Relaxed structures from a DFT study of the CsCl-type NiAl(110) / Al-terminated θ-CuAl2(110) junction

They can include metastable forms and reference structures, such as a clean host or a free molecule. Learned potentials proposed many of the starting structures, and made any amorphous part.

One of the parted halves (Al40Cu24), relaxed in r2SCAN with the first 28 atoms held:
64
Lattice="8.474 0 0 -0.5651 9.5994 0 0 0 33" pbc="T T F"
Al 3.573 1.03 21.585
Al 7.669 3.43 21.585
Al 3.29 5.83 21.585
Al 7.386 8.23 21.585
Al 0.758 0.948 22.937
Al 6.387 1.113 22.937
Al 4.854 3.348 22.937
Al 2.009 3.512 22.937
Al 0.476 5.748 22.937
Al 6.105 5.912 22.937
Al 4.572 8.147 22.937
Al 1.726 8.312 22.937
Al 3.573 1.03 24.289
Al 7.669 3.43 24.289
Al 3.29 5.83 24.289
Al 7.386 8.23 24.289
Cu 1.384 2.23 25.044
Cu 5.479 4.63 25.044
Cu 1.101 7.03 25.044
Cu 5.197 9.43 25.044
Cu 7.81 1.03 25.074
Cu 3.432 3.43 25.074
Cu 7.527 5.83 25.074
Cu 3.149 8.23 25.074
Al 5.621 2.23 25.829
Al 1.242 4.63 25.829
Al 5.338 7.03 25.829
Al 0.96 9.43 25.829
Al 3.574 1.029 16.128
Al 7.669 3.429 16.128
Al 3.291 5.829 16.129
Al 7.387 8.229 16.128
Cu 7.811 1.029 16.649
Cu 1.385 2.229 16.606
Cu 5.48 4.629 16.606
Cu 7.528 5.829 16.649
Cu 1.102 7.029 16.606
Cu 3.15 8.229 16.649
Cu 5.198 9.428 16.607
Cu 3.432 3.429 16.65
Al 5.621 2.229 17.323
Al 1.243 4.629 17.323
Al 5.339 7.029 17.323
Al 0.96 9.429 17.323
Al 2.794 2.162 18.732
Al -0.027 2.298 18.732
Al 6.89 4.561 18.732
Al 4.07 4.698 18.732
Al 2.513 6.961 18.732
Al -0.309 7.097 18.732
Al 6.608 9.361 18.732
Al 3.786 9.498 18.732
Al 5.62 2.23 20.043
Al 1.243 4.63 20.043
Al 5.338 7.03 20.043
Al 0.96 9.429 20.043
Cu 7.81 1.03 20.813
Cu 3.431 3.43 20.813
Cu 7.527 5.83 20.813
Cu 3.149 8.23 20.813
Cu 1.383 2.23 20.858
Cu 5.48 4.63 20.858
Cu 1.101 7.03 20.858
Cu 5.197 9.43 20.858
